Relaxed structures: R-3m CsICl2(01-12) on Pm-3m SrTiO3(110)

3 cells of CsICl2(01-12) on 5 of SrTiO3(110), with [01-1-1] along [1-10]; the film is strained by +4.3% and +1.4% in the plane and −2.5% along its normal. The learned potential PET-MAD placed the film on the substrate, for up to three pairs of terminations. DFT then relaxed up to 6 Å on each side of the interface, with the rest of the substrate held and the rest of the film rigid, and the same atoms of each slab alone.

The interface (30 Cl, 15 Cs, 15 I, 105 O, 35 Sr and 35 Ti atoms), relaxed in r2SCAN+rVV10:
235
Lattice="0 5.5182 0 -19.5099 0 0 0 0 53.76" pbc="T T F"
O -17.556 4.438 7.186
O -13.654 4.438 7.186
O -9.752 4.438 7.186
O -5.85 4.438 7.186
O -1.948 4.438 7.186
O -19.508 2.602 8.092
O -15.606 2.602 8.092
O -11.704 2.602 8.092
O -7.802 2.602 8.092
O -3.9 2.602 8.092
Ti -17.558 3.034 8.215
Ti -13.656 3.034 8.215
Ti -9.754 3.034 8.215
Ti -5.852 3.034 8.215
Ti -1.95 3.034 8.215
Sr -15.606 0.075 8.268
Sr -11.704 0.075 8.268
Sr -7.802 0.075 8.268
Sr -3.901 0.075 8.268
Sr 0.001 0.075 8.268
O -17.558 1.203 9.505
O -13.656 1.203 9.505
O -9.754 1.203 9.505
O -5.852 1.203 9.505
O -1.95 1.203 9.505
O -17.559 3.964 9.765
O -13.657 3.964 9.765
O -9.755 3.964 9.765
O -5.854 3.964 9.765
O -1.951 3.964 9.765
Ti -17.557 0.065 10.992
Ti -13.655 0.065 10.992
Ti -9.753 0.065 10.992
Ti -5.851 0.065 10.992
Ti -1.949 0.065 10.992
Sr -15.607 2.793 11.038
Sr -11.705 2.793 11.038
Sr -7.803 2.793 11.038
Sr -3.901 2.793 11.038
Sr 0.001 2.793 11.038
O -15.608 5.502 11
O -11.706 5.502 11
O -7.804 5.502 11
O -3.902 5.502 11
O 0 5.502 11
O -17.559 1.38 12.385
O -13.657 1.38 12.385
O -9.755 1.38 12.385
O -5.853 1.38 12.385
O -1.951 1.38 12.385
O -17.559 4.139 12.385
O -13.657 4.139 12.385
O -9.755 4.139 12.385
O -5.853 4.139 12.385
O -1.951 4.139 12.385
Sr -15.608 0 13.764
Sr -11.706 0 13.764
Sr -7.804 0 13.764
Sr -3.902 0 13.764
Sr 0 0 13.764
Ti -17.559 2.759 13.764
O -15.608 2.759 13.764
Ti -13.657 2.759 13.764
O -11.706 2.759 13.764
Ti -9.755 2.759 13.764
O -7.804 2.759 13.764
Ti -5.853 2.759 13.764
O -3.902 2.759 13.764
Ti -1.951 2.759 13.764
O 0 2.759 13.764
O -17.559 1.38 15.144
O -13.657 1.38 15.144
O -9.755 1.38 15.144
O -5.853 1.38 15.144
O -1.951 1.38 15.144
O -17.559 4.139 15.144
O -13.657 4.139 15.144
O -9.755 4.139 15.144
O -5.853 4.139 15.144
O -1.951 4.139 15.144
Ti -17.559 0 16.523
O -15.608 0 16.523
Ti -13.657 0 16.523
O -11.706 0 16.523
Ti -9.755 0 16.523
O -7.804 0 16.523
Ti -5.853 0 16.523
O -3.902 0 16.523
Ti -1.951 0 16.523
O 0 0 16.523
Sr -15.608 2.759 16.523
Sr -11.706 2.759 16.523
Sr -7.804 2.759 16.523
Sr -3.902 2.759 16.523
Sr 0 2.759 16.523
O -17.559 1.38 17.903
O -13.657 1.38 17.903
O -9.755 1.38 17.903
O -5.853 1.38 17.903
O -1.951 1.38 17.903
O -17.559 4.139 17.903
O -13.657 4.139 17.903
O -9.755 4.139 17.903
O -5.853 4.139 17.903
O -1.951 4.139 17.903
Sr -15.608 0 19.282
Sr -11.706 0 19.282
Sr -7.804 0 19.282
Sr -3.902 0 19.282
Sr 0 0 19.282
Ti -17.559 2.759 19.282
O -15.608 2.759 19.282
Ti -13.657 2.759 19.282
O -11.706 2.759 19.282
Ti -9.755 2.759 19.282
O -7.804 2.759 19.282
Ti -5.853 2.759 19.282
O -3.902 2.759 19.282
Ti -1.951 2.759 19.282
O 0 2.759 19.282
O -17.565 4.158 20.602
O -13.65 4.154 20.609
O -9.755 4.155 20.602
O -5.859 4.153 20.61
O -1.944 4.157 20.603
O -17.546 1.399 20.726
O -13.663 1.402 20.72
O -9.754 1.4 20.712
O -5.847 1.402 20.72
O -1.963 1.398 20.726
Ti -13.665 0.05 22.048
Ti -9.758 0.023 22.038
Ti -5.852 0.049 22.048
Sr -15.609 2.765 22.03
Sr -11.697 2.759 22.001
Sr -7.815 2.76 22.002
Sr -3.902 2.764 22.031
Sr -0.001 2.756 22.009
O -15.599 5.442 22.049
O -3.909 5.443 22.049
O -11.7 5.486 22.03
O -7.808 5.483 22.031
Ti -17.557 0.024 22.056
Ti -1.96 0.023 22.056
O 0.001 5.491 22.055
O -17.576 3.911 23.254
O -9.756 3.908 23.256
O -1.935 3.91 23.254
O -13.598 3.96 23.266
O -5.908 3.96 23.266
O -9.754 1.149 23.546
O -17.522 1.138 23.569
O -1.988 1.137 23.568
O -13.665 1.167 23.561
O -5.846 1.167 23.561
Sr -11.679 0.016 24.719
Sr -7.831 0.017 24.72
Sr 0 0.018 24.731
Sr -15.617 0.016 24.8
Sr -3.894 0.016 24.799
O 0 2.545 24.831
O -15.557 2.666 24.812
O -3.953 2.664 24.814
Ti -17.569 2.938 24.811
Ti -9.755 2.918 24.814
Ti -1.941 2.937 24.812
Ti -13.641 3 24.785
Ti -5.868 3 24.785
O -11.725 2.558 24.877
O -7.785 2.56 24.875
O -9.755 4.319 25.834
O -17.623 4.328 25.857
O -1.888 4.328 25.857
O -13.609 4.382 25.919
O -5.901 4.381 25.92
Cl -17.116 1.345 27.146
Cl -2.391 1.345 27.146
Cl -9.754 1.24 27.188
I -16.459 3.171 28.814
I -3.047 3.17 28.815
Cs -12.964 5.436 28.823
Cs -6.548 5.43 28.82
I -9.755 3.112 28.913
Cs 0 5.462 29.083
Cl -16.062 4.985 30.572
Cl -3.446 4.985 30.571
Cl -9.755 4.978 30.668
Cl -13.017 2.866 31.23
Cl -6.482 2.866 31.23
Cl -19.504 2.82 31.301
Cs -16.26 2.068 32.889
Cs -9.757 2.068 32.889
Cs -3.254 2.068 32.889
I -13.008 4.83 32.891
I -6.505 4.83 32.891
I -0.001 4.83 32.891
Cl -13.024 1.254 34.544
Cl -6.521 1.254 34.544
Cl -0.017 1.254 34.544
Cl -16.247 4.779 35.181
Cl -9.743 4.779 35.181
Cl -3.24 4.779 35.181
I -16.259 1.209 36.842
I -9.756 1.209 36.842
I -3.253 1.209 36.842
Cs -13.008 3.966 36.84
Cs -6.505 3.966 36.84
Cs -0.002 3.966 36.84
Cl -16.276 3.151 38.495
Cl -9.772 3.151 38.495
Cl -3.269 3.151 38.495
Cl -19.498 1.158 39.133
Cl -12.995 1.158 39.133
Cl -6.492 1.158 39.133
Cs -16.26 0.344 40.792
Cs -9.757 0.344 40.792
Cs -3.254 0.344 40.792
I -13.008 3.106 40.794
I -6.505 3.106 40.794
I -0.001 3.106 40.794
Cl -13.014 5.042 42.465
Cl -6.511 5.042 42.465
Cl -0.008 5.042 42.465
Cl -16.264 3.084 43.124
Cl -9.761 3.084 43.124
Cl -3.258 3.084 43.124
Cs -13.01 2.26 44.693
Cs -6.507 2.26 44.693
Cs -0.003 2.26 44.693
I -16.262 5.03 44.855
I -9.758 5.03 44.855
I -3.255 5.03 44.855
Cl -16.263 1.436 46.484
Cl -9.759 1.436 46.484
Cl -3.256 1.436 46.484

The strained slab of R-3m CsICl2(01-12) alone (30 Cl, 15 Cs and 15 I atoms), relaxed in r2SCAN+rVV10:
60
Lattice="0 5.5182 0 -19.5099 0 0 0 0 33.6" pbc="T T F"
Cl -16.247 0.977 7.211
Cl -9.751 0.976 7.21
Cl -3.248 0.98 7.21
I -16.252 2.904 8.814
I -9.751 2.903 8.813
I -3.247 2.907 8.813
Cs -13.005 0.147 8.964
Cs -6.501 0.146 8.964
Cs 0.001 0.146 8.966
Cl -16.256 4.868 10.549
Cl -9.751 4.867 10.548
Cl -3.247 4.871 10.548
Cl -19.502 2.89 11.182
Cl -12.998 2.89 11.182
Cl -6.494 2.89 11.182
Cs -16.256 2.076 12.849
Cs -9.753 2.076 12.849
Cs -3.25 2.076 12.849
I -19.507 4.837 12.851
I -13.004 4.837 12.851
I -6.501 4.837 12.851
Cl -13.02 1.261 14.504
Cl -6.517 1.261 14.504
Cl -0.013 1.261 14.504
Cl -16.243 4.787 15.141
Cl -9.74 4.787 15.141
Cl -3.236 4.787 15.141
I -16.256 1.216 16.802
I -9.752 1.216 16.802
I -3.249 1.216 16.802
Cs -13.005 3.973 16.8
Cs -6.501 3.973 16.8
Cs 0.002 3.973 16.8
Cl -16.272 3.158 18.455
Cl -9.768 3.158 18.455
Cl -3.265 3.158 18.455
Cl -19.494 1.166 19.092
Cl -12.991 1.166 19.092
Cl -6.488 1.166 19.092
Cs -16.256 0.352 20.751
Cs -9.753 0.352 20.751
Cs -3.25 0.352 20.751
I -19.507 3.113 20.753
I -13.004 3.113 20.753
I -6.501 3.113 20.753
Cl -13.011 5.05 22.425
Cl -6.507 5.05 22.425
Cl -0.004 5.05 22.425
Cl -16.261 3.091 23.084
Cl -9.757 3.091 23.084
Cl -3.254 3.091 23.084
Cs -13.006 2.268 24.653
Cs -6.503 2.268 24.653
Cs 0 2.268 24.653
I -16.258 5.037 24.815
I -9.754 5.037 24.815
I -3.251 5.037 24.815
Cl -16.259 1.444 26.444
Cl -9.756 1.444 26.444
Cl -3.252 1.444 26.444
